Relaxed structures: amorphous Sb42Ge20Sn8Se30

A learned potential made each cell by melting and quenching, and DFT then relaxed it at 0 K.

A cell of the glass, with its volume free (20 Ge, 42 Sb, 30 Se and 8 Sn atoms), relaxed in r2SCAN+rVV10:
100
Lattice="14.3479 0 0 0 14.3479 0 0 0 14.3479" pbc="T T T"
Ge 0.931 11.258 -0.001
Ge 9.734 4.82 0.097
Ge 13.807 13.186 0.057
Sb 11.687 8.348 0.542
Sb 5.204 6.176 0.604
Se 11.469 3.303 0.841
Ge 3.904 3.686 0.922
Se 7.554 11.162 1.022
Sn 7.717 13.927 1.012
Sb 11.544 12.33 1.154
Sb 0.247 0.762 1.735
Ge 1.295 7.719 1.662
Sb 8.9 8.181 1.741
Se 5.898 2.437 1.787
Se 3.813 13.565 1.98
Se 8.707 5.57 2.126
Sb 13.256 6.506 2.114
Se 4.177 9.89 2.16
Sb 1.192 10.459 2.518
Sb 10.148 2.025 2.73
Se 12.858 10.499 2.665
Ge 4.66 7.586 2.805
Ge 4.379 1.193 3.119
Ge 1.662 13.231 3.111
Sb 12.19 0.001 3.202
Se 2.525 6.588 3.428
Se 2.55 2.593 3.676
Sb 6.868 10.944 3.921
Sb 9.68 11.825 3.868
Sb 6.831 8.062 4.292
Sn 13.411 3.698 4.383
Sn 7.197 2.964 4.531
Se 10.778 3.669 4.705
Sb 13.106 8.061 4.67
Se 8.555 14.033 4.67
Sb 10.189 7.818 4.869
Se 5.472 0.832 5.214
Se 5.219 4.671 5.434
Sb 2.367 9.18 5.562
Sb 13.744 12.115 5.677
Sb 3.972 11.564 5.782
Sb 1.92 13.609 5.784
Ge 3.633 2.633 5.935
Ge 9.908 10.267 6.017
Se 13.505 5.864 6.062
Se 14.046 2.123 6.552
Se 7.6 10.785 6.711
Se 10.993 0.208 6.933
Sb 1.842 4.835 6.897
Ge 6.128 8.748 6.969
Sb 0.126 9.774 7.148
Se 7.969 2.556 7.227
Ge 10.04 6.797 7.35
Sn 8.319 14.023 7.437
Sb 3.356 7.262 7.502
Sn 10.147 4.027 7.662
Sn 6.161 4.782 8.031
Se 7.775 7.271 8.169
Sb 12.679 12.882 8.191
Sb 12.239 2.082 8.373
Ge 3.994 11.768 8.415
Sb 10.823 10.625 8.524
Se 3.59 3.855 8.883
Sb 14.236 4.904 9.043
Sb 11.859 7.952 9.07
Se 5.115 13.678 9.25
Sb 1.419 11.742 9.271
Se 5.041 9.85 9.455
Sb 1.553 7.268 9.754
Se 9.328 4.675 10.225
Se 8.901 1.135 10.308
Sb 1.001 2.538 10.411
Ge 3.365 5.542 10.702
Se 8.678 11.841 10.861
Sn 6.699 3.769 11.017
Se 5.585 6.327 11.096
Sb 1.713 14.004 11.143
Sb 9.801 7.891 11.217
Sb 2.331 9.89 11.269
Sb 12.672 10.937 11.292
Sn 5.769 11.88 11.297
Ge 10.018 2.804 11.804
Sb 13.283 13.737 11.892
Ge 8.59 13.927 12.033
Sb 13.363 5.531 12.09
Ge 2.363 3.891 12.239
Sb 13.234 2.655 12.445
Sb 10.217 10.402 12.722
Sb 14.251 9.231 12.917
Se 4.203 2.639 13.031
Se 6.446 14.253 12.981
Ge 11.079 6.484 13.125
Sb 3.222 11.986 13.235
Se 8.059 3.359 13.431
Ge 6.662 10.064 13.365
Sb 7.466 7.511 13.619
Sb 2.893 7.371 13.732
Se 10.068 14.33 13.824
Ge 4.305 9.665 14.106
Sb 0.576 4.297 14.201

A cell of the glass, with its volume free (20 Ge, 42 Sb, 30 Se and 8 Sn atoms), relaxed in r2SCAN+rVV10:
100
Lattice="14.3185 0 0 0 14.3185 0 0 0 14.3185" pbc="T T T"
Se 0.967 4.568 0.068
Se 2.759 10.739 0.142
Sb 4.973 3.279 0.237
Sb 11.291 5.419 0.269
Se 5.776 9.218 0.687
Se 12.259 10.429 0.652
Se 0.111 13.509 0.739
Ge 11.068 2.894 0.975
Ge 7.139 7.052 1.16
Sb 1.819 1.056 1.409
Ge 4.726 0.907 1.575
Sb 7.061 13.82 1.552
Se 10.922 13.171 2.042
Sb 8.674 3.706 2.215
Sb 12.01 8.341 2.342
Sn 1.074 10.954 2.303
Sb 12.809 2.019 2.79
Se 5.081 6.564 2.819
Sb 9.066 11.432 2.835
Se 0.174 8.331 2.862
Ge 8.339 1.26 3.135
Sb 5.315 3.79 3.082
Se 8.45 7.913 3.112
Se 2.58 3.947 3.371
Sb 12.945 4.808 3.483
Ge 10.669 0.641 3.674
Sb 2.502 13.398 3.766
Se 3.135 9.569 3.923
Ge 10.991 10.073 4.18
Sn 5.65 10.683 4.162
Sb 4.638 0.962 4.421
Sb 10.315 5.272 4.449
Ge 6.717 7.065 4.525
Sb 12.825 11.956 4.618
Sn 1.948 6.543 4.742
Ge 7.208 0.377 5.115
Sb 0.336 0.512 5.274
Ge 1.638 2.911 5.382
Sb 8.426 12.312 5.508
Se 7.05 5.003 5.625
Ge 10.848 13.486 5.651
Sb 2.417 11.32 5.784
Se 6.204 8.774 6.044
Sb 14.14 4.697 6.106
Se 4.83 11.97 6.445
Sb 10.343 3.285 6.504
Sb 0.025 8.399 6.478
Sb 10.402 9.638 6.795
Se 3.662 6.134 6.935
Sb 11.767 7.077 7.022
Sb 7.783 2.078 7.146
Se 3.266 2.752 7.125
Sb 13.019 10.86 7.303
Sb 12.832 2.245 7.616
Se 1.22 13.818 7.585
Sn 3.281 8.658 7.703
Sn 7.427 6.214 8.046
Sb 11.516 13.883 8.17
Ge 1.719 5.326 8.319
Se 9.838 4.998 8.462
Se 5.124 0.441 8.679
Sb 1.55 1.799 8.888
Se 0.879 7.697 8.879
Sn 3.58 12.484 9.168
Sb 9.165 0.729 9.328
Se 6.241 4.268 9.653
Se 5.063 7.99 9.79
Se 6.159 11.32 9.812
Ge 6.894 13.639 9.84
Sb 11.714 7.456 9.951
Sb 9.758 11.153 10.301
Sb 8.977 8.361 10.396
Sb 13.29 4.138 10.574
Se 13.91 0.064 10.734
Sn 4.012 2.242 10.654
Sb 12.474 10.213 10.688
Se 2.598 5.075 10.775
Ge 4.83 5.78 10.763
Se 2.169 10.094 10.833
Sb 10.572 3.125 10.954
Ge 4.162 9.163 11.73
Se 3.035 13.565 11.825
Se 6.395 0.22 12.104
Ge 13.722 1.988 12.159
Sb 6.151 10.847 12.487
Sb 9.168 5.064 12.605
Ge 1.526 11.681 12.6
Sn 13.241 12.734 12.764
Se 5.695 6.159 12.931
Ge 13.441 5.347 13.014
Ge 12.079 8.975 13.033
Se 14.094 7.658 13.086
Sb 9.04 11.261 13.128
Sb 11.333 1.253 13.165
Sb 1.815 2.403 13.169
Sb 9.427 8.321 13.258
Ge 4.822 13.081 13.51
Ge 8.449 0.091 13.579
Sb 7.775 2.855 13.874
Sb 3.807 7.82 13.991

A cell of the glass, with its volume free (20 Ge, 42 Sb, 30 Se and 8 Sn atoms), relaxed in r2SCAN+rVV10:
100
Lattice="14.207 0 0 0 14.207 0 0 0 14.207" pbc="T T T"
Ge 10.918 4.836 0.016
Sb 4.912 10.721 0.061
Sb 11.98 7.34 0.313
Sn 7.997 7.746 0.475
Sb 3.697 6.203 0.626
Se 5.285 4.095 0.698
Se 8.568 4.997 0.746
Se 8.471 1.396 0.756
Sb 9.813 11.57 0.898
Ge 3.157 12.62 1.001
Se 1.726 8.853 1.094
Ge 6.379 0.039 1.217
Se 13.328 13.671 1.199
Sb 12.339 3.023 1.448
Sb 7.016 11.668 1.857
Sb 3.566 2.664 2.133
Se 10.151 8.148 2.109
Se 13.48 6.277 2.201
Ge 10.344 1.466 2.465
Sb 5.529 7.531 2.453
Ge 0.248 8.375 2.85
Sb 2.472 5.266 3.09
Sn 3.686 9.714 3.085
Se 12.766 9.984 3.149
Sb 11.037 13.163 3.126
Se 5.659 1.201 3.264
Sb 1.18 1.031 3.533
Sn 10.703 5.945 3.717
Sb 2.413 12.617 3.842
Sn 6.863 4.179 3.97
Sn 7.607 9.254 4.062
Se 4.658 5.966 4.42
Se 9.616 2.663 4.454
Sb 8.418 13.017 4.458
Se 1.71 8.074 4.749
Sb 13.778 11.843 4.741
Sb 5.361 12.728 4.674
Sb 13.55 3.927 4.804
Se 2.993 2.141 5.13
Se 8.248 6.503 5.084
Sb 13.179 1.139 5.508
Se 11.942 7.436 5.512
Se 5.457 10.084 5.492
Ge 8.962 0.871 5.996
Ge 0.974 9.986 6.115
Sb 9.009 10.863 6.298
Ge 1.437 3.52 6.393
Se 5.915 3.477 6.439
Se 1.82 13.075 6.746
Ge 12.648 5.526 6.756
Sb 11.68 11.703 7.072
Ge 7.004 1.562 7.353
Ge 8.871 6.302 7.448
Sb 2.821 5.539 7.531
Sb 5.305 13.663 7.504
Sb 10.954 0.232 7.644
Sb 2.963 10.901 7.667
Sb 0.578 1.48 7.958
Ge 0.34 6.565 8.039
Sb 13.481 9.045 7.97
Se 10.729 4.819 8.052
Se 9.145 8.511 8.231
Ge 7.333 11.97 8.212
Sb 6.774 5.259 8.773
Se 4.368 7.881 8.951
Sb 12.633 2.594 9.461
Sb 8.163 2.747 9.507
Sb 3.039 3.361 9.463
Sb 9.057 13.497 9.628
Sb 14.095 12.818 9.668
Sb 6.602 9.972 9.937
Sb 1.099 10.178 9.881
Sn 11.288 7.976 10.007
Se 13.995 6.197 10.314
Sb 10.451 11.071 10.394
Sn 0.582 3.734 11.046
Ge 3.811 6.883 11.01
Sb 4.176 13.978 11.098
Ge 7.542 6.509 11.254
Sb 4.332 11.119 11.308
Se 4.518 4.354 11.394
Ge 12.31 12.497 11.617
Ge 1.572 13.535 11.653
Sb 11.236 0.733 11.78
Sb 6.461 2.445 11.799
Se 10.409 4.127 11.981
Se 13.144 9.173 11.964
Se 9.428 7.807 12.214
Sb 8.284 10.626 12.316
Sn 1.232 7.507 12.406
Se 5.752 7.703 12.43
Se 7.515 13.248 12.433
Ge 8.071 4.475 12.563
Se 1.07 1.446 12.873
Se 0.626 4.971 13.39
Sb 1.623 11.433 13.351
Ge 9.525 13.805 13.622
Ge 12.984 1.179 13.796
Sb 12.979 11.223 13.88
Sb 4.118 0.596 13.967

A cell of the glass, with its volume free (20 Ge, 42 Sb, 30 Se and 8 Sn atoms), relaxed in r2SCAN+rVV10:
100
Lattice="14.2813 0 0 0 14.2813 0 0 0 14.2813" pbc="T T T"
Se 6.415 0.087 0.341
Ge 6.889 10.426 0.599
Se 0.647 2.436 0.798
Sn 4.628 4.698 0.829
Se 12.195 14.129 0.822
Ge 13.46 5.896 0.858
Se 8.561 5.409 1.384
Sb 1.967 6.183 1.434
Sb 5.103 8.653 1.416
Se 1.466 13.07 1.42
Sb 9.143 9.22 1.509
Se 10.471 11.418 1.54
Sn 13.175 10.924 1.826
Ge 6.625 12.543 1.864
Ge 14.134 0.442 2.011
Se 11.312 3.077 2.184
Se 4.046 2.126 2.537
Sb 12.729 7.974 2.538
Ge 6.703 4.052 2.574
Se 4.435 12.167 2.844
Sb 9.751 0.984 2.898
Sn 1.861 3.65 2.867
Ge 9.798 4.622 3.37
Se 8.726 8.261 3.908
Sb 2.23 9.308 3.917
Se 5.908 5.783 4.014
Ge 10.756 6.841 3.966
Sb 8.147 12.683 4.07
Ge 7.895 2.508 4.208
Sb 13.477 3.754 4.169
Sb 3.915 0.185 4.337
Se 13.051 11.723 4.354
Ge 6.594 0.445 4.748
Sb 13.911 0.945 4.677
Sb 0.092 7.724 4.837
Sb 6.001 10.782 4.978
Ge 11.19 0.973 5.12
Sb 1.248 11.745 5.144
Sb 7.805 6.077 6.03
Sb 3.958 8.44 6.06
Sb 0.841 5.142 6.203
Sb 3.747 5.438 6.21
Sb 11.048 3.41 6.331
Se 3.875 2.401 6.533
Sb 10.878 9.601 6.54
Se 10.378 13.641 6.639
Sb 10.762 6.681 6.661
Sb 8.104 3.281 6.761
Sb 4.451 12.36 6.903
Ge 13.353 8.851 7.102
Se 7.49 9.893 7.219
Sb 6.186 0.39 7.422
Ge 1.482 2.545 7.582
Sb 0.471 10.967 7.814
Sb 12.81 13.775 7.786
Ge 13.024 2.268 7.862
Se 1.56 0.096 8.338
Sb 13.505 6.491 8.429
Sb 6.335 7.449 8.37
Sb 2.906 9.601 8.464
Ge 6.272 11.415 8.672
Ge 3.158 5.621 8.869
Se 7.871 13.158 8.88
Sb 9.891 9.76 9.259
Sn 4.876 2.435 9.386
Se 2.22 3.523 9.745
Se 9.625 1.722 9.791
Sb 8.836 7.049 9.812
Sb 1.592 7.522 9.895
Se 5.263 5.528 10.064
Se 12.92 2.965 10.177
Se 12.514 13.167 10.247
Ge 10.627 4.101 10.36
Se 12.23 9.556 10.548
Ge 2.097 14.027 10.636
Sb 5.38 9.832 10.699
Se 4.375 0.149 10.914
Se 1.728 11.696 11.205
Sb 7.532 1.419 11.345
Sn 12.177 6.905 11.314
Sn 11.547 0.987 11.589
Sb 9.261 12.021 11.68
Se 7.48 3.84 12.209
Sb 3.663 7.381 12.228
Ge 8.09 7.947 12.229
Se 0.803 0.915 12.269
Ge 7.404 10.308 12.451
Sb 3.959 11.545 12.577
Se 11.311 4.124 12.808
Se 3.809 3.283 13.049
Sb 1.819 5.201 12.962
Sb 11.32 10.45 13.003
Se 14.083 7.408 13.188
Sb 10.401 7.648 13.548
Sn 14.072 12.764 13.459
Sb 8.925 0.016 13.635
Sb 6.109 6.779 13.716
Ge 2.69 1.146 14.119
Sn 9.207 3.211 14.134
Sb 2.784 9.404 14.159

A cell of the glass, with its volume free (20 Ge, 42 Sb, 30 Se and 8 Sn atoms), relaxed in r2SCAN+rVV10:
100
Lattice="14.2862 0 0 0 14.2862 0 0 0 14.2862" pbc="T T T"
Se 7.629 3.038 0.454
Sb 5.077 6.134 0.511
Sb 13.98 7.444 0.567
Ge 2.097 8.876 0.687
Se 5.15 11.852 0.678
Sb 2.824 0.964 0.82
Sb 12.649 1.38 0.782
Sb 6.724 9.739 0.805
Sb 12.158 9.765 0.958
Se 0.089 12.589 0.991
Sb 8.167 5.715 1.254
Sb 0.701 2.869 1.41
Sb 11.203 5.769 1.366
Sb 9.988 12.352 1.44
Se 4.347 2.887 1.693
Sb 7.523 13.907 1.723
Ge 1.687 10.92 2.06
Sb 10.952 3.124 2.316
Sb 4.046 8.068 2.443
Ge 8.29 8.191 2.785
Sb 2.431 5.754 3.025
Ge 4.067 11.617 2.96
Ge 0.218 7.217 3.196
Se 3.339 14.009 3.268
Sb 9.354 10.596 3.641
Sb 8.137 1.574 3.688
Sn 5.092 1.752 3.938
Sb 7.06 4.865 3.856
Se 11.592 14.178 3.852
Ge 0.757 9.52 3.989
Sb 6.949 12.167 4.005
Sn 14.222 13.497 4.056
Sb 0.606 2.192 4.18
Ge 12.606 3.551 4.407
Se 6.602 7.437 4.412
Sb 10.547 7.325 4.557
Se 13.144 10.586 4.953
Sb 13.11 6.1 5.182
Ge 9.285 5.1 5.428
Se 2.606 9.381 5.62
Sb 1.788 5.073 5.699
Sb 10.512 12.724 5.7
Sb 10.609 2.818 6.048
Sb 7.938 14.111 5.991
Sb 3.473 2.806 6.263
Se 6.645 10.164 6.395
Se 5.322 4.6 6.622
Se 3.762 12.997 6.751
Se 0.36 14.015 6.765
Se 10.351 8.756 6.874
Sb 2.941 7.256 7.23
Ge 12.348 13.694 7.414
Sn 12.929 9.384 7.46
Sn 1.593 11.62 7.573
Se 8.447 5.652 7.652
Ge 5.241 11.503 7.779
Sb 7.244 3.319 7.88
Se 14.157 3.298 7.921
Sn 6.208 7.701 8.011
Sn 8.696 10.811 8.212
Sb 11.673 3.736 8.61
Se 12.658 11.839 8.898
Ge 11.693 1.08 9.052
Se 6.738 12.649 9.229
Sb 0.894 7.272 9.342
Se 4.156 10.007 9.3
Se 9.55 0.291 9.645
Sb 3.289 3.474 9.703
Ge 0.882 4.603 9.66
Sn 10.234 7.331 9.678
Se 7.908 8.855 9.902
Sb 4.854 5.835 10.288
Ge 1.542 12.773 10.286
Ge 10.623 11.393 10.365
Sb 6.362 1.936 10.56
Sb 9.065 2.763 10.671
Se 11.744 9.314 10.78
Ge 5.471 11.348 11.061
Ge 12.775 0.524 11.194
Se 3.825 13.308 11.217
Ge 2.692 7.02 11.371
Se 0.811 0.484 11.554
Se 12.704 6.382 11.749
Se 0.632 10.854 11.716
Se 8.965 5.672 11.839
Ge 14.24 4.517 11.996
Se 11.599 13.008 12.401
Sb 5.885 4.09 12.468
Se 6.905 0.105 12.56
Sb 12.232 2.771 12.614
Sb 3.232 2.992 12.606
Sb 3.392 9.299 12.652
Sb 5.949 8.072 12.914
Ge 10.97 5.253 12.984
Sb 9.025 1.36 13.281
Ge 13.277 11.456 13.387
Sb 2.064 5.46 13.541
Sb 8.78 10.916 13.488
Sn 2.731 12.227 13.479
Se 10.139 8.696 14.049

A cell of the glass, with its volume free (20 Ge, 42 Sb, 30 Se and 8 Sn atoms), relaxed in r2SCAN+rVV10:
100
Lattice="14.263 0 0 0 14.263 0 0 0 14.263" pbc="T T T"
Se 13.566 1.928 0.015
Sb 8.726 0.549 0.267
Sn 12.616 4.516 0.55
Sb 2.841 13.372 0.615
Ge 6.443 8.251 0.798
Ge 9.375 10.543 0.974
Sb 0.137 12.354 1.001
Ge 12.743 8.77 1.109
Ge 4.36 9.642 1.142
Se 2.792 1.896 1.367
Se 5.755 6.059 1.504
Sb 7.163 2.555 1.579
Ge 6.137 12.841 1.872
Se 2.661 8.138 2.066
Sn 8.881 5.068 2.154
Se 11.612 10.584 2.18
Se 8.193 8.715 2.4
Sb 13.16 0.145 2.609
Ge 10.425 0.786 2.627
Se 10.907 3.193 2.552
Se 14.225 5.093 2.743
Se 8.483 12.278 2.657
Ge 13.405 7.352 3.021
Se 4.728 11.087 2.983
Ge 4.206 6.646 3.22
Sb 5.298 0.673 3.41
Sb 1.131 1.842 3.404
Se 11.143 6.996 3.584
Se 3.214 4.608 3.818
Sb 1.232 11.403 3.822
Sn 7.302 10.486 4.469
Sb 2.551 13.877 4.648
Sb 12.955 12.429 4.693
Se 0.546 8.129 4.788
Sn 12.405 4.566 4.856
Se 8.488 5.552 5.057
Se 5.208 7.771 5.073
Sn 8.958 2.248 5.311
Sb 5.113 3.35 5.256
Se 10.233 14.145 5.514
Sb 6.651 13.561 5.593
Se 9.733 9.966 5.754
Ge 6.291 5.733 6.014
Se 13.989 2.553 6.141
Ge 14.049 6.315 6.341
Sn 10.378 7.368 6.322
Sb 12.911 9.853 6.703
Sb 4.334 12.178 6.731
Sb 0.47 13.753 6.717
Se 7.002 1.508 7.077
Sb 2.217 5.446 7.124
Sb 1.262 11.028 7.185
Se 10.509 3.575 7.305
Sb 3.279 2.498 7.396
Sb 2.905 8.167 7.792
Ge 10.229 13.427 7.773
Ge 10.692 10.963 7.854
Ge 12.592 2.497 8.071
Sb 6.284 10.368 8.271
Sb 13.009 7.62 8.499
Sb 6.664 5.652 8.702
Se 9.026 7.403 8.763
Sb 4.101 14.174 8.768
Se 12.099 0.209 8.906
Ge 5.24 7.947 8.98
Sb 7.969 13.827 9.18
Ge 9.127 4.044 9.296
Ge 4.817 3.637 9.382
Sb 1.309 14.224 9.536
Ge 1.3 5.398 9.61
Sb 9.085 9.81 9.739
Sb 1.134 8.047 10.12
Sb 1.197 11.389 10.158
Ge 8.513 1.864 10.388
Sb 13.624 3.583 10.379
Sb 12.531 11.661 10.521
Sb 11.199 5.233 10.698
Sb 4.93 11.189 10.674
Se 3.257 4.745 10.887
Sb 5.962 1.835 11.243
Se 9.141 12.513 11.28
Se 11.265 9.565 11.42
Sb 4.739 8.398 11.562
Sb 7.269 5.207 11.986
Sb 12.384 1.027 12.099
Sn 12.976 7.411 12.128
Se 2.706 14.243 12.442
Ge 9.82 1.817 12.467
Sb 7.45 8.081 12.572
Sb 7.108 11.502 12.565
Sn 1.807 2.517 13.109
Sb 9.888 4.383 13.152
Sb 12.153 12.64 13.183
Se 0.614 5.594 13.4
Sb 6.093 13.99 13.53
Sb 5.519 3.531 13.568
Ge 1.964 7.613 13.578
Se 0.101 9.43 13.712
Se 3.364 10.845 13.665
Se 11.206 7.373 14.237
